Relaxed structures: Ibam Ba2ZnBi2(010) on Fm-3m Rb2TeCl6(100)

1 cell of Ba2ZnBi2(010) on 1 of Rb2TeCl6(100), with [001] along [011]; the film is strained by +1.1% and −1.8% in the plane and +0.5% along its normal. The learned potential PET-MAD placed the film on the substrate, for up to three pairs of terminations. DFT then relaxed up to 6 Å on each side of the interface, with the rest of the substrate held and the rest of the film rigid, and the same atoms of each slab alone.

The interface (16 Ba, 16 Bi, 24 Cl, 8 Rb, 4 Te and 8 Zn atoms), relaxed in r2SCAN+rVV10:
76
Lattice="7.1728 0 0 0 7.1728 0 0 0 64" pbc="T T F"
Cl 3.582 3.591 7.676
Rb 3.583 0.004 8.275
Te 3.588 3.587 10.273
Cl 1.797 1.772 10.373
Cl 5.373 1.769 10.373
Cl 1.802 5.398 10.377
Cl 5.374 5.399 10.373
Cl 3.589 3.584 12.81
Rb 0.004 3.582 12.856
Cl 0 7.171 12.895
Rb 3.587 7.17 12.943
Te 0 0 15.446
Cl 1.796 1.796 15.446
Cl 5.376 1.796 15.446
Cl 1.796 5.376 15.446
Cl 5.376 5.376 15.446
Cl 0 0 17.986
Rb 3.586 0 17.982
Rb 0 3.586 17.982
Cl 3.586 3.586 17.978
Cl 1.79 1.79 20.518
Cl 5.383 1.79 20.518
Te 3.586 3.586 20.518
Cl 1.79 5.383 20.518
Cl 5.383 5.383 20.518
Rb 7.167 3.595 23.02
Rb 3.578 0.006 23.098
Cl 7.127 0.027 23.116
Cl 3.598 3.579 23.056
Cl 1.762 1.819 25.494
Cl 1.801 5.388 25.515
Cl 5.402 5.352 25.523
Cl 5.357 1.777 25.634
Te 7.168 7.171 25.628
Rb 0.042 3.599 27.681
Cl 0.069 7.115 28.401
Ba 5.465 1.359 30.806
Ba 1.885 5.696 30.817
Bi 1.905 2.122 31.007
Bi 5.443 4.935 31.019
Zn 0.089 3.522 32.667
Zn 3.674 3.522 32.684
Bi 5.475 1.998 34.32
Bi 1.876 5.045 34.325
Ba 1.881 1.454 34.621
Ba 5.47 5.59 34.624
Ba 5.475 2.035 37.932
Ba 1.879 5.005 37.935
Bi 1.898 1.423 38.259
Bi 5.458 5.615 38.262
Zn 0.088 7.11 39.888
Zn 3.676 7.108 39.895
Bi 5.483 1.426 41.52
Bi 1.871 5.62 41.521
Ba 1.888 2.038 41.848
Ba 5.466 5.007 41.849
Ba 5.465 1.419 45.163
Ba 1.889 5.622 45.159
Bi 1.872 2.029 45.49
Bi 5.485 5.01 45.486
Zn 0.089 3.522 47.123
Zn 3.675 3.523 47.115
Bi 5.457 2.033 48.748
Bi 1.897 5.013 48.747
Ba 1.88 1.42 49.076
Ba 5.474 5.625 49.076
Ba 5.475 2.035 52.387
Ba 1.879 5.005 52.39
Bi 1.884 1.438 52.742
Bi 5.472 5.603 52.745
Zn 0.095 7.11 54.343
Zn 3.679 7.112 54.341
Bi 5.473 1.437 55.992
Bi 1.894 5.611 55.995
Ba 1.882 1.986 56.264
Ba 5.475 5.066 56.27

The strained slab of Ibam Ba2ZnBi2(010) alone (16 Ba, 16 Bi and 8 Zn atoms), relaxed in r2SCAN+rVV10:
40
Lattice="7.1728 0 0 0 7.1728 0 0 0 40.32" pbc="T T F"
Ba 5.477 1.475 7.457
Ba 1.891 5.578 7.46
Bi 1.891 2.024 7.68
Bi 5.477 5.03 7.683
Zn 0.098 3.525 9.326
Zn 3.684 3.525 9.326
Bi 5.478 2.02 10.961
Bi 1.89 5.023 10.965
Ba 1.893 1.434 11.269
Ba 5.477 5.608 11.273
Ba 5.481 2.022 14.588
Ba 1.885 4.992 14.592
Bi 1.904 1.41 14.916
Bi 5.464 5.602 14.919
Zn 0.094 7.096 16.545
Zn 3.682 7.095 16.552
Bi 5.489 1.413 18.176
Bi 1.877 5.606 18.177
Ba 1.894 2.025 18.505
Ba 5.472 4.994 18.505
Ba 5.472 1.406 21.819
Ba 1.895 5.609 21.816
Bi 1.878 2.016 22.146
Bi 5.491 4.997 22.143
Zn 0.095 3.509 23.779
Zn 3.681 3.51 23.772
Bi 5.463 2.02 25.405
Bi 1.903 5 25.404
Ba 1.886 1.407 25.733
Ba 5.48 5.611 25.733
Ba 5.481 2.022 29.043
Ba 1.885 4.992 29.047
Bi 1.89 1.425 29.399
Bi 5.478 5.589 29.401
Zn 0.101 7.097 30.999
Zn 3.685 7.099 30.997
Bi 5.479 1.424 32.648
Bi 1.9 5.598 32.651
Ba 1.888 1.972 32.921
Ba 5.481 5.052 32.927
